Relaxed point defects in Ca2BiVO6 (Cmc21)

Each is one defect in a periodic cell, named by the atoms that it adds and removes. Nearby atoms may have rearranged, and its site needn't be the most stable one. Unless it was free, the lattice is the bulk crystal's, which may come from another functional.

O in place of one Ca atom (Bi8Ca15O49V8, charge +1, atomic moments summing to 0.9 μB), loosely relaxed in r2SCAN:
80
Lattice="-8.8777 0 5.5444 -8.8777 0 -5.5444 0 -11.9367 0" pbc="T T T"
O -7.8 -9.036 -4.684
O -10.15 -6.168 -4.2
O -7.496 -6.089 -4.181
O -8.965 -2.311 -4.091
O -10.311 -9.14 -3.718
O -6.014 -3.192 -3.647
O -8.944 -11.484 -3.49
O -7.307 -8.914 -3.35
V -8.909 -9.848 -3.06
Ca -10.661 -1.294 -2.803
Ca -7.213 -1.281 -2.803
Bi -13.326 -10.868 -2.661
Bi -4.488 -10.926 -2.73
Ca -11.483 -7.381 -2.717
Ca -5.963 -7.082 -2.716
Bi -8.816 -4.935 -2.745
O -5.892 -11.933 -1.351
O -8.904 -9.694 -1.353
O -10.168 -5.993 -1.405
O -7.447 -5.922 -1.381
O -14.5 -0.279 -1.433
O -3.175 -0.107 -1.386
O -11.89 -0.035 -1.351
O -4.466 -3.818 -1.32
O -13.353 -3.706 -1.295
O -14.556 -8.85 -1.151
O -3.089 -9.116 -1.009
O -4.222 -6.666 -1.011
O -13.186 -6.556 -0.986
O -7.588 -2.895 -0.955
O -11.858 -8.938 -0.944
O -5.836 -8.838 -0.912
O -10.344 -2.889 -0.913
O -8.939 -0.542 -0.732
V -13.265 -8.162 -0.309
V -4.363 -8.232 -0.279
V -8.958 -2.17 -0.195
Ca -1.643 -10.795 -0.084
Ca -10.556 -10.664 0.014
Ca -7.149 -10.59 0.009
Bi -17.666 -7.147 -0.013
Ca -2.785 -4.871 0
Ca -15.058 -4.713 -0.021
Ca -11.608 -4.733 -0.048
Ca -6.26 -4.514 0.032
Bi -8.815 -7.015 0.072
Bi -13.206 -1.076 0.057
Bi -4.549 -1.038 0.111
O -11.885 -11.888 1.4
O -3.121 -11.875 1.384
O -5.853 -11.783 1.423
O -13.313 -8.213 1.434
O -4.324 -8.205 1.446
O -10.225 -5.893 1.4
O -7.515 -5.826 1.411
O -8.94 -2.305 1.536
O -14.535 -0.24 1.477
O -10.164 -8.917 1.64
O -12.112 -2.971 1.746
O -7.472 -8.831 1.796
O -13.342 -5.384 1.791
O -4.53 -5.3 1.779
O -3.085 -3.035 1.81
O -5.852 -2.928 1.858
O -8.794 -11.187 2.098
V -8.838 -9.534 2.548
V -13.418 -3.813 2.503
V -4.482 -3.73 2.512
Ca -11.514 -7.374 2.719
Ca -6.032 -7.171 2.698
Bi -8.887 -4.902 2.843
Ca -10.729 -1.396 2.813
Ca -7.248 -1.158 2.843
O -9.108 -9.083 4.235
O -10.145 -6.214 4.186
O -7.505 -6.15 4.178
O -10.316 -3.186 4.592
O -7.575 -3.023 4.59
O -9.137 -0.763 4.551
V -8.989 -2.316 5.274

O in place of one Ca atom (Bi8Ca15O49V8, charge -1, atomic moments summing to 0.9 μB), loosely relaxed in r2SCAN:
80
Lattice="-8.8777 0 5.5444 -8.8777 0 -5.5444 0 -11.9367 0" pbc="T T T"
Bi -8.807 -7.107 -5.501
O -10.222 -5.999 -4.156
O -7.511 -5.883 -4.148
O -8.966 -2.297 -4.115
O -10.117 -9.083 -3.829
O -5.923 -3.07 -3.687
O -7.479 -8.593 -3.604
O -9.086 -11.524 -3.501
O -6.962 -9.932 -3.487
V -8.811 -9.897 -3.032
Bi -4.525 -10.899 -2.763
Ca -11.424 -7.413 -2.756
Ca -10.673 -1.279 -2.799
Ca -7.241 -1.24 -2.829
Bi -13.358 -10.878 -2.651
Ca -6 -7.012 -2.748
Bi -8.888 -4.891 -2.73
O -14.545 -0.268 -1.452
O -10.186 -6.058 -1.383
O -7.472 -5.921 -1.365
O -3.19 -0.085 -1.392
O -11.923 -0.045 -1.368
O -5.903 -0.001 -1.37
O -8.917 -9.715 -1.345
O -4.484 -3.806 -1.327
O -13.35 -3.735 -1.32
O -11.915 -8.989 -0.975
O -3.069 -9.049 -0.968
O -14.639 -8.79 -1.048
O -13.158 -6.565 -1.008
O -4.264 -6.624 -1.018
O -7.552 -2.872 -0.954
O -5.834 -8.825 -0.9
O -10.327 -2.956 -0.935
O -8.988 -0.578 -0.846
V -4.374 -8.184 -0.276
V -13.274 -8.149 -0.301
V -8.957 -2.178 -0.237
Ca -1.642 -10.787 -0.053
Ca -11.618 -4.788 -0.051
Ca -10.583 -10.694 0
Ca -7.139 -10.58 0.002
Ca -2.766 -4.846 -0.016
Ca -15.109 -4.635 -0.023
Ca -6.267 -4.545 0.033
Bi -13.255 -1.111 0.039
Bi -8.811 -7.031 0.068
Bi -4.548 -1.043 0.085
O -11.927 -11.886 1.381
O -3.156 -11.875 1.388
O -5.86 -11.796 1.394
O -13.295 -8.163 1.444
O -10.231 -5.943 1.384
O -7.522 -5.86 1.406
O -14.574 -0.199 1.441
O -4.334 -8.151 1.451
O -8.949 -2.251 1.489
O -10.202 -8.971 1.668
O -4.569 -5.28 1.745
O -7.446 -8.907 1.829
O -13.366 -5.349 1.761
O -12.019 -3.007 1.793
O -3.106 -3.012 1.798
O -8.808 -11.293 1.855
O -5.877 -2.919 1.854
V -8.848 -9.68 2.485
V -13.382 -3.786 2.494
V -4.502 -3.726 2.49
Ca -11.484 -7.373 2.746
Ca -6.09 -7.167 2.74
Ca -10.717 -1.327 2.781
Ca -7.261 -1.142 2.798
Bi -8.901 -4.899 2.857
O -9.039 -9.533 4.161
O -10.197 -6.116 4.161
O -7.485 -6.003 4.163
O -9.146 -0.715 4.525
O -10.333 -3.117 4.58
O -7.572 -2.94 4.56
V -8.996 -2.266 5.248

O in place of one Ca atom (Bi8Ca15O49V8, charge -3, atomic moments summing to 0.9 μB), loosely relaxed in r2SCAN:
80
Lattice="-8.8777 0 5.5444 -8.8777 0 -5.5444 0 -11.9367 0" pbc="T T T"
Bi -8.769 -7.15 -5.431
O -8.511 -11.043 -4.357
O -10.213 -5.969 -4.119
O -7.491 -5.82 -4.135
O -8.946 -2.22 -4.14
O -10.268 -9.122 -3.723
O -7.55 -8.736 -3.493
V -8.818 -9.799 -3.056
Ca -7.185 -1.004 -3.084
Ca -6.112 -7.14 -2.766
Ca -10.687 -1.296 -2.826
Bi -13.336 -10.878 -2.714
Ca -11.428 -7.375 -2.732
Bi -8.874 -4.855 -2.73
O -9.022 -11.638 -2.463
O -5.834 -11.888 -1.479
O -14.49 -0.301 -1.528
O -10.197 -5.991 -1.364
O -7.483 -5.916 -1.372
O -13.32 -3.784 -1.365
O -3.118 -0.089 -1.445
O -11.887 -0.005 -1.416
O -8.864 -9.436 -1.261
O -4.508 -3.826 -1.322
O -14.658 -8.754 -1.057
O -4.271 -6.629 -1.062
O -11.931 -8.934 -0.976
O -13.173 -6.528 -1.007
O -3.046 -9.03 -0.941
O -5.804 -8.836 -0.911
O -10.319 -2.795 -0.874
O -7.533 -2.785 -0.934
V -4.365 -8.169 -0.278
V -13.294 -8.114 -0.307
Ca -10.525 -10.642 -0.151
O -8.871 -0.477 -0.217
Ca -1.562 -10.744 -0.079
Ca -7.171 -10.598 -0.102
V -8.901 -2.158 -0.103
Bi -8.828 -7.052 0.046
Ca -2.76 -4.884 -0.036
Ca -15.062 -4.663 -0.034
Ca -11.58 -4.719 -0.018
Ca -6.301 -4.521 0.025
Bi -13.173 -1.106 0.005
Bi -4.532 -1.016 -0.015
O -3.119 -11.893 1.331
O -11.788 -11.844 1.338
O -5.845 -11.797 1.31
O -14.446 -0.002 1.311
O -13.308 -8.123 1.435
O -4.334 -8.093 1.446
O -10.268 -5.947 1.413
O -7.525 -5.85 1.412
O -10.207 -9.011 1.636
O -8.879 -2.493 1.6
O -13.386 -5.309 1.725
O -4.569 -5.292 1.694
O -7.457 -8.89 1.781
O -3.061 -3.066 1.777
O -14.738 -2.983 1.816
O -5.839 -2.91 1.825
O -11.956 -3.033 1.861
O -8.767 -11.304 2.128
V -8.839 -9.643 2.506
V -13.374 -3.766 2.496
V -4.477 -3.745 2.454
Bi -13.25 -10.845 2.702
Ca -6.115 -7.174 2.713
Ca -10.631 -1.282 2.718
Ca -11.471 -7.401 2.755
Ca -7.218 -1.146 2.78
Bi -8.913 -4.938 2.894
O -9.067 -9.326 4.153
O -10.193 -6.193 4.208
O -7.467 -6.06 4.192
O -9.103 -0.782 4.457
O -10.31 -3.176 4.602
O -7.538 -2.991 4.572
V -8.971 -2.298 5.226

O in place of one V atom (Bi8Ca16O49V7, charge +1), loosely relaxed in r2SCAN:
80
Lattice="-8.8777 0 5.5444 -8.8777 0 -5.5444 0 -11.9367 0" pbc="T T T"
Bi -8.723 -7.136 -5.2
O -7.243 -8.381 -4.454
O -10.133 -8.974 -4.126
O -8.94 -2.117 -4.101
O -8.996 -11.025 -3.971
O -10.226 -6.024 -4.009
O -7.597 -5.702 -4.029
O -5.849 -2.981 -3.649
O -9.338 -9.821 -3.299
Ca -6.169 -7.215 -2.81
Ca -10.741 -1.293 -2.807
Ca -7.163 -1.232 -2.786
Bi -4.467 -10.859 -2.703
Bi -13.368 -10.846 -2.737
Ca -11.461 -7.453 -2.698
Bi -8.965 -4.85 -2.574
O -3.181 -0.182 -1.445
O -14.724 -0.006 -1.371
O -11.997 -0.024 -1.398
O -5.867 -0.016 -1.362
O -7.609 -6.066 -1.266
O -4.515 -3.861 -1.263
O -13.365 -3.813 -1.295
O -10.26 -6.13 -1.24
O -14.464 -9.013 -1.067
O -3.044 -9.04 -1.001
O -5.774 -8.875 -0.975
O -13.201 -6.638 -0.968
O -4.268 -6.631 -0.983
O -7.586 -2.951 -0.974
O -8.963 -0.562 -1.019
O -11.781 -8.915 -0.895
O -10.336 -2.947 -0.922
O -8.784 -8.933 -0.642
V -4.361 -8.201 -0.28
V -8.951 -2.144 -0.292
Ca -1.738 -10.829 -0.182
V -13.202 -8.201 -0.242
Ca -10.521 -10.65 -0.05
Ca -7.121 -10.534 -0.02
Ca -15.964 -10.436 0.049
Bi -13.354 -1.016 0.045
Bi -8.937 -7.068 0.131
Ca -2.776 -4.869 0.059
Ca -11.66 -4.726 0.051
Ca -6.282 -4.651 0.077
Ca -15.09 -4.62 0.068
Bi -4.542 -1.101 0.061
O -3.133 -11.922 1.33
O -11.959 -11.819 1.347
O -5.86 -11.869 1.39
O -14.71 -11.841 1.4
O -4.31 -8.207 1.449
O -8.92 -2.186 1.424
O -13.236 -8.239 1.491
O -7.575 -6.14 1.483
O -10.232 -5.972 1.464
O -8.879 -11.247 1.79
O -10.018 -8.742 1.81
O -13.437 -5.353 1.786
O -4.6 -5.369 1.788
O -3.111 -3.105 1.84
O -11.953 -3.107 1.884
O -5.906 -3.015 1.877
O -7.247 -9.081 1.972
V -8.746 -9.688 2.514
V -4.521 -3.806 2.525
V -13.373 -3.805 2.556
Ca -10.7 -1.318 2.693
Ca -11.533 -7.375 2.841
Ca -6.027 -7.291 2.826
Ca -7.22 -1.2 2.773
Bi -8.858 -5.049 3.027
O -8.848 -9.691 4.23
O -10.116 -6.266 4.327
O -7.475 -6.185 4.33
O -9.093 -0.748 4.453
O -10.263 -3.211 4.647
O -7.539 -2.974 4.611
V -8.966 -2.267 5.26

O in place of one V atom (Bi8Ca16O49V7, charge +3), loosely relaxed in r2SCAN:
80
Lattice="-8.8777 0 5.5444 -8.8777 0 -5.5444 0 -11.9367 0" pbc="T T T"
Bi -8.664 -6.872 -5.351
O -7.898 -8.457 -4.385
O -7.492 -5.665 -4.082
O -8.79 -2.199 -4.115
O -10.149 -6.16 -4.017
O -9.151 -11.341 -3.751
O -10.714 -9.692 -3.518
O -9.754 -10.443 -2.88
Bi -13.135 -10.869 -2.82
Ca -6.341 -7.344 -2.831
Ca -10.616 -1.413 -2.81
Ca -7.097 -1.237 -2.796
Bi -4.395 -10.852 -2.736
Ca -11.33 -7.581 -2.545
Bi -8.915 -4.857 -2.548
O -3.156 -0.187 -1.458
O -14.606 -11.765 -1.435
O -5.852 -11.845 -1.411
O -11.956 -0.139 -1.437
O -7.498 -6.053 -1.306
O -4.345 -3.803 -1.294
O -13.254 -3.735 -1.285
O -10.136 -6.126 -1.215
O -14.757 -8.775 -1.084
O -13.085 -6.653 -0.993
O -7.467 -2.911 -1.005
O -8.919 -0.584 -0.985
O -12.068 -9.153 -0.898
O -3.136 -9.083 -0.919
O -5.871 -8.759 -0.906
O -4.222 -6.611 -0.867
O -10.198 -3.029 -0.919
O -8.995 -8.884 -0.721
V -13.358 -8.197 -0.284
V -8.853 -2.165 -0.28
Ca -1.74 -10.851 -0.181
V -4.406 -8.183 -0.201
Ca -10.552 -10.692 -0.056
Ca -7.184 -10.473 -0.083
Ca -16.033 -10.386 -0.022
Ca -11.588 -4.809 0.03
Ca -6.144 -4.568 0.002
Bi -4.57 -1.084 0
Bi -13.409 -0.978 0.017
Bi -8.745 -7.064 0.149
Ca -2.716 -4.865 0.089
Ca -15.004 -4.47 0.062
O -14.724 -11.767 1.339
O -5.752 -11.651 1.335
O -3.092 -0.129 1.323
O -11.983 -0.026 1.337
O -13.468 -8.229 1.45
O -7.53 -5.815 1.388
O -8.81 -2.189 1.443
O -4.336 -8.255 1.542
O -10.174 -6.186 1.494
O -8.69 -11.157 1.744
O -7.804 -8.498 1.791
O -13.341 -5.333 1.78
O -4.625 -5.293 1.793
O -2.95 -3.196 1.834
O -14.484 -2.85 1.823
O -10.526 -9.211 1.944
O -11.724 -3.21 1.876
O -5.708 -2.808 1.859
V -8.97 -9.625 2.482
V -13.201 -3.788 2.524
V -4.422 -3.743 2.525
Ca -6.035 -7.117 2.737
Ca -10.633 -1.378 2.731
Ca -7.153 -1.079 2.722
Ca -11.658 -7.401 2.826
Bi -8.92 -4.942 2.904
O -8.925 -9.663 4.197
O -7.439 -5.976 4.246
O -10.093 -6.307 4.284
O -7.397 -2.831 4.543
O -9.041 -0.676 4.5
O -10.12 -3.217 4.64
V -8.845 -2.232 5.244

O in place of one V atom (Bi8Ca16O49V7, charge -1), loosely relaxed in r2SCAN:
80
Lattice="-8.8777 0 5.5444 -8.8777 0 -5.5444 0 -11.9367 0" pbc="T T T"
Bi -8.686 -7.282 -5.321
O -7.347 -8.564 -4.264
O -7.567 -5.772 -4.117
O -8.89 -2.267 -4.108
O -10.288 -6.045 -4.032
O -9.021 -11.484 -3.829
O -10.344 -9.54 -3.626
O -9.304 -10.311 -2.973
Ca -6.243 -7.306 -2.829
Bi -8.986 -4.881 -2.752
Ca -10.631 -1.207 -2.837
Ca -7.188 -1.181 -2.806
Bi -13.328 -10.836 -2.715
Bi -4.418 -10.828 -2.701
Ca -11.3 -7.632 -2.71
O -5.872 -11.886 -1.382
O -7.563 -6.027 -1.362
O -3.162 -0.139 -1.41
O -14.686 -0.004 -1.356
O -11.958 -0.026 -1.392
O -10.231 -6.123 -1.314
O -13.339 -3.767 -1.321
O -4.463 -3.796 -1.317
O -14.574 -8.956 -1.043
O -13.232 -6.606 -0.96
O -11.879 -8.968 -0.865
O -3.018 -8.958 -0.931
O -5.773 -8.89 -0.925
O -4.365 -6.588 -0.946
O -10.291 -2.907 -0.922
O -7.521 -2.877 -0.944
O -8.915 -0.512 -0.947
O -8.855 -8.898 -0.625
V -8.91 -2.116 -0.272
V -13.271 -8.177 -0.249
V -4.374 -8.158 -0.247
Ca -10.523 -10.626 -0.058
Ca -1.731 -10.807 -0.034
Ca -7.164 -10.514 -0.01
Bi -8.854 -6.987 0.042
Ca -2.732 -4.827 0.03
Ca -15.076 -4.669 0.003
Ca -11.629 -4.733 -0.024
Ca -6.215 -4.638 -0.005
Ca -16.027 -10.501 0.142
Bi -4.594 -1.079 0.052
Bi -13.308 -1.024 0.05
O -14.657 -11.844 1.414
O -11.927 -11.83 1.363
O -5.877 -11.809 1.384
O -7.499 -6.071 1.365
O -10.196 -6.022 1.359
O -8.898 -2.163 1.445
O -3.194 -0.04 1.352
O -13.285 -8.197 1.481
O -4.306 -8.17 1.485
O -8.853 -11.273 1.813
O -13.343 -5.33 1.756
O -4.62 -5.288 1.751
O -3.058 -3.068 1.825
O -11.929 -3.033 1.823
O -5.848 -2.904 1.843
O -10.227 -8.928 1.934
O -14.705 -2.976 1.854
O -7.413 -8.956 1.955
V -13.328 -3.772 2.501
V -4.487 -3.744 2.492
V -8.836 -9.708 2.55
Ca -10.656 -1.283 2.739
Ca -11.576 -7.265 2.802
Ca -6.046 -7.228 2.785
Ca -7.198 -1.158 2.773
Bi -8.885 -4.944 2.967
O -10.34 -5.923 4.09
O -7.462 -6.064 4.18
O -8.861 -9.759 4.278
O -8.989 -0.688 4.522
O -10.267 -3.061 4.59
O -7.514 -2.974 4.56
V -8.913 -2.25 5.249

O in place of one V atom (Bi8Ca16O49V7, charge -3), loosely relaxed in r2SCAN:
80
Lattice="-8.8777 0 5.5444 -8.8777 0 -5.5444 0 -11.9367 0" pbc="T T T"
Bi -8.735 -7.24 -5.367
O -8.859 -0.312 -4.445
O -7.59 -8.773 -4.331
O -7.509 -5.912 -4.103
O -10.238 -6.059 -4.048
O -8.826 -2.688 -3.946
O -11.926 -3.053 -3.633
O -10.467 -9.424 -3.306
Ca -10.501 -1.287 -2.893
Ca -7.188 -1.246 -2.933
Ca -6.521 -7.614 -2.814
Bi -13.24 -10.851 -2.724
Bi -4.393 -10.832 -2.712
Bi -8.905 -4.912 -2.7
Ca -11.473 -7.414 -2.646
O -9.638 -10.211 -2.409
O -11.911 -0.115 -1.411
O -14.6 -0.015 -1.383
O -5.812 -0.036 -1.434
O -3.097 -0.04 -1.358
O -8.969 -9.375 -1.34
O -10.281 -6.055 -1.284
O -7.509 -6.089 -1.348
O -13.36 -3.782 -1.27
O -4.348 -3.787 -1.277
O -14.67 -8.939 -1.06
O -8.789 -0.59 -1.063
O -13.298 -6.618 -0.981
O -5.782 -8.95 -0.911
O -2.998 -8.922 -0.854
O -4.385 -6.576 -0.87
O -7.444 -2.972 -0.918
O -10.228 -2.922 -0.928
O -11.969 -8.955 -0.806
O -16.299 -2.698 -0.747
O -1.39 -2.704 -0.723
V -8.821 -2.157 -0.304
V -13.381 -8.169 -0.235
V -4.393 -8.164 -0.222
Ca -10.566 -10.661 -0.148
Ca -7.19 -10.654 -0.103
Ca -16.089 -10.639 0.016
Ca -6.137 -4.773 -0.046
Ca -11.556 -4.665 -0.004
Bi -4.496 -1.07 0.044
Ca -1.593 -10.795 0.087
Bi -8.88 -7.029 0.124
Ca -2.569 -4.661 0.091
Ca -15.142 -4.574 0.088
Bi -13.277 -1.042 0.057
O -14.618 -11.818 1.38
O -11.911 -11.829 1.375
O -5.813 -11.808 1.357
O -7.505 -5.85 1.436
O -10.2 -5.811 1.426
O -8.832 -2.105 1.409
O -3.106 -0.025 1.376
O -4.395 -8.178 1.506
O -13.429 -8.136 1.501
O -8.904 -11.162 1.604
O -7.514 -8.857 1.818
O -10.3 -8.836 1.846
O -13.185 -5.276 1.764
O -4.513 -5.333 1.817
O -14.605 -2.971 1.893
O -11.837 -2.956 1.884
O -5.821 -2.963 1.869
V -8.911 -9.647 2.44
V -4.469 -3.774 2.544
V -13.213 -3.743 2.54
Ca -6.133 -7.154 2.78
Ca -11.646 -7.078 2.777
Ca -10.551 -1.219 2.809
Ca -7.129 -1.232 2.829
Bi -8.869 -4.839 2.924
O -10.312 -5.849 4.129
O -8.916 -9.723 4.156
O -7.479 -5.982 4.219
O -8.855 -0.6 4.207
V -8.848 -1.927 5.461

O in place of one V atom (Bi8Ca16O49V7, charge -5), loosely relaxed in r2SCAN:
80
Lattice="-8.8777 0 5.5444 -8.8777 0 -5.5444 0 -11.9367 0" pbc="T T T"
Bi -8.826 -7.257 -5.442
O -8.756 -0.407 -4.535
O -7.945 -8.97 -4.402
O -7.549 -6.084 -4.072
O -10.263 -6.119 -4.048
O -8.788 -2.75 -3.967
O -11.864 -3.074 -3.592
O -11.142 -9.612 -3.262
Ca -10.469 -1.17 -2.964
Ca -7.162 -1.214 -2.971
O -10.098 -10.621 -2.938
Bi -13.263 -10.878 -2.801
Bi -8.895 -4.977 -2.705
Ca -7.009 -8.032 -2.627
Ca -11.557 -7.395 -2.616
O -5.805 -11.893 -1.483
O -11.934 -0.102 -1.465
O -14.601 -0.103 -1.389
O -3.076 -0.007 -1.396
O -10.321 -6.058 -1.295
O -7.516 -6.137 -1.327
O -13.353 -3.764 -1.252
O -4.326 -3.782 -1.277
O -8.771 -0.565 -1.156
O -14.686 -8.953 -0.97
O -8.531 -9.039 -1.006
O -5.623 -8.977 -0.91
O -13.431 -6.567 -0.863
O -7.406 -2.954 -0.944
O -10.191 -2.895 -0.938
O -4.351 -6.493 -0.774
O -16.28 -2.87 -0.76
O -2.876 -8.789 -0.739
O -1.387 -2.708 -0.726
Ca -10.353 -10.505 -0.623
O -11.952 -8.809 -0.627
V -8.781 -2.117 -0.354
V -4.326 -8.104 -0.175
Ca -16.134 -10.76 -0.089
V -13.445 -8.134 -0.121
Bi -4.534 -1.08 -0.066
Ca -7.141 -10.546 -0.026
Ca -6.116 -4.825 -0.049
Ca -11.511 -4.607 -0.004
Bi -8.894 -7.098 0.14
Ca -15.087 -4.722 0.141
Ca -2.548 -4.632 0.116
Bi -13.214 -0.998 0.055
Ca -1.572 -10.654 0.34
O -5.872 -11.933 1.322
O -11.869 -11.722 1.293
O -3.195 -0.108 1.303
O -14.586 -11.764 1.361
O -8.782 -2.044 1.355
O -9.042 -11.066 1.493
O -4.46 -8.152 1.548
O -7.429 -5.819 1.492
O -10.262 -5.636 1.492
O -13.613 -8.108 1.599
O -13.134 -5.191 1.74
O -5.76 -3.075 1.806
O -7.509 -8.87 1.937
O -4.385 -5.393 1.914
O -14.6 -2.947 1.908
O -11.83 -2.827 1.925
O -10.307 -8.634 1.987
V -8.985 -9.62 2.435
V -13.184 -3.672 2.545
V -4.404 -3.808 2.566
Ca -10.464 -1.04 2.731
Bi -13.205 -10.771 2.786
Ca -6.165 -7.168 2.838
Ca -11.708 -6.93 2.786
Ca -7.018 -1.401 2.83
Bi -8.849 -4.799 2.912
O -9.006 -9.88 4.123
O -8.707 -0.719 4.128
O -7.503 -5.999 4.249
O -10.302 -5.791 4.161
V -8.798 -2.009 5.424

O in place of one V atom (Bi8Ca16O49V7, charge +2, atomic moments summing to 0.9 μB), loosely relaxed in r2SCAN:
80
Lattice="-8.8777 0 5.5444 -8.8777 0 -5.5444 0 -11.9367 0" pbc="T T T"
Bi -8.647 -6.899 -5.336
O -7.76 -8.433 -4.373
O -7.506 -5.641 -4.079
O -8.852 -2.204 -4.118
O -10.144 -6.164 -4.016
O -8.986 -11.318 -3.827
O -10.385 -9.568 -3.629
O -9.49 -10.348 -2.989
Bi -4.406 -10.864 -2.752
Bi -13.274 -10.845 -2.759
Ca -6.227 -7.241 -2.809
Ca -10.693 -1.364 -2.818
Ca -7.129 -1.208 -2.813
Ca -11.293 -7.596 -2.55
Bi -8.912 -4.842 -2.542
O -3.17 -0.193 -1.458
O -5.868 -11.864 -1.412
O -14.712 -11.848 -1.4
O -11.985 -0.111 -1.426
O -7.49 -6.026 -1.296
O -13.269 -3.811 -1.306
O -4.369 -3.835 -1.273
O -10.133 -6.114 -1.205
O -14.697 -8.813 -1.089
O -13.079 -6.648 -0.999
O -4.216 -6.616 -0.953
O -7.53 -2.905 -1.013
O -8.955 -0.55 -0.988
O -11.995 -9.108 -0.878
O -3.091 -9.064 -0.907
O -5.852 -8.761 -0.873
O -10.256 -2.998 -0.927
O -8.978 -8.875 -0.725
V -13.316 -8.194 -0.282
V -8.908 -2.142 -0.292
Ca -1.749 -10.868 -0.188
V -4.373 -8.164 -0.214
Ca -7.177 -10.499 -0.079
Ca -10.58 -10.717 -0.041
Ca -15.998 -10.427 -0.022
Ca -11.607 -4.818 0.038
Ca -6.184 -4.514 0.026
Bi -4.581 -1.057 0.032
Bi -13.399 -1.027 0.004
Ca -2.747 -4.891 0.096
Ca -15.017 -4.472 0.062
Bi -8.734 -7.062 0.15
O -5.836 -11.747 1.342
O -3.114 -0.057 1.328
O -11.966 -0.019 1.342
O -14.721 -11.775 1.354
O -7.517 -5.822 1.4
O -8.867 -2.194 1.429
O -13.42 -8.215 1.45
O -4.269 -8.14 1.515
O -10.165 -6.171 1.498
O -4.619 -5.303 1.749
O -8.688 -11.156 1.768
O -7.777 -8.502 1.794
O -13.39 -5.382 1.805
O -2.987 -3.173 1.827
O -10.491 -9.189 1.937
O -11.812 -3.22 1.862
O -14.591 -2.931 1.909
O -5.774 -2.867 1.885
V -8.95 -9.621 2.495
V -13.266 -3.827 2.547
V -4.446 -3.766 2.513
Ca -6.007 -7.128 2.741
Ca -10.698 -1.405 2.725
Ca -7.191 -1.102 2.732
Ca -11.621 -7.415 2.83
Bi -8.899 -4.939 2.915
O -8.915 -9.635 4.216
O -7.425 -6 4.25
O -10.072 -6.308 4.296
O -7.461 -2.888 4.549
O -9.085 -0.713 4.486
O -10.175 -3.246 4.631
V -8.901 -2.26 5.242

O in place of one V atom (Bi8Ca16O49V7, charge +4, atomic moments summing to 0.9 μB), loosely relaxed in r2SCAN:
80
Lattice="-8.8777 0 5.5444 -8.8777 0 -5.5444 0 -11.9367 0" pbc="T T T"
Bi -8.661 -6.869 -5.364
O -7.917 -8.444 -4.358
O -7.501 -5.646 -4.102
O -8.778 -2.201 -4.133
O -10.154 -6.173 -4.028
O -9.164 -11.36 -3.767
O -11.724 -3.274 -3.661
O -10.774 -9.76 -3.517
O -9.769 -10.473 -2.891
Ca -6.32 -7.311 -2.856
Bi -13.079 -10.858 -2.783
Ca -10.576 -1.446 -2.775
Ca -7.102 -1.269 -2.807
Bi -8.933 -4.861 -2.57
Ca -11.3 -7.61 -2.544
O -5.856 -11.876 -1.39
O -14.582 -11.674 -1.433
O -3.19 -0.241 -1.44
O -11.934 -0.149 -1.438
O -7.507 -6.055 -1.326
O -13.265 -3.724 -1.316
O -4.348 -3.719 -1.262
O -10.145 -6.126 -1.227
O -12.159 -9.249 -0.989
O -14.819 -8.705 -1.046
O -13.046 -6.678 -0.97
O -7.454 -2.894 -0.998
O -8.91 -0.576 -0.968
O -3.166 -9.132 -0.931
O -5.877 -8.758 -0.92
O -10.189 -3.017 -0.885
O -4.204 -6.633 -0.819
O -9.04 -8.883 -0.716
V -13.375 -8.22 -0.29
V -8.837 -2.157 -0.26
Ca -1.727 -10.868 -0.202
V -4.414 -8.215 -0.189
Ca -7.222 -10.43 -0.083
Ca -10.558 -10.694 -0.041
Ca -16.052 -10.351 0.013
Ca -11.594 -4.823 0.022
Ca -6.152 -4.575 -0.024
Ca -15.021 -4.446 0.05
Bi -13.422 -0.975 0.015
Bi -4.607 -1.037 0.037
Bi -8.754 -7.056 0.133
Ca -2.7 -4.873 0.07
O -5.709 -11.584 1.334
O -3.096 -0.203 1.334
O -14.729 -11.748 1.357
O -13.45 -8.297 1.447
O -7.54 -5.809 1.37
O -11.987 -0.036 1.35
O -10.189 -6.2 1.483
O -8.781 -2.177 1.465
O -4.356 -8.334 1.565
O -8.653 -11.146 1.756
O -7.812 -8.489 1.787
O -4.67 -5.244 1.783
O -14.458 -2.834 1.807
O -5.557 -2.641 1.76
O -10.532 -9.237 1.945
O -13.397 -5.358 1.854
O -11.722 -3.273 1.885
V -8.967 -9.617 2.49
V -13.214 -3.794 2.544
V -4.377 -3.709 2.502
Ca -6.047 -7.099 2.729
Ca -10.639 -1.443 2.742
Ca -7.161 -1.014 2.733
Bi -13.267 -10.876 2.791
Ca -11.651 -7.421 2.836
Bi -8.942 -4.944 2.883
O -8.934 -9.647 4.206
O -7.446 -5.951 4.23
O -10.096 -6.306 4.273
O -7.364 -2.772 4.523
O -9.048 -0.657 4.492
O -10.098 -3.203 4.613
V -8.829 -2.215 5.226
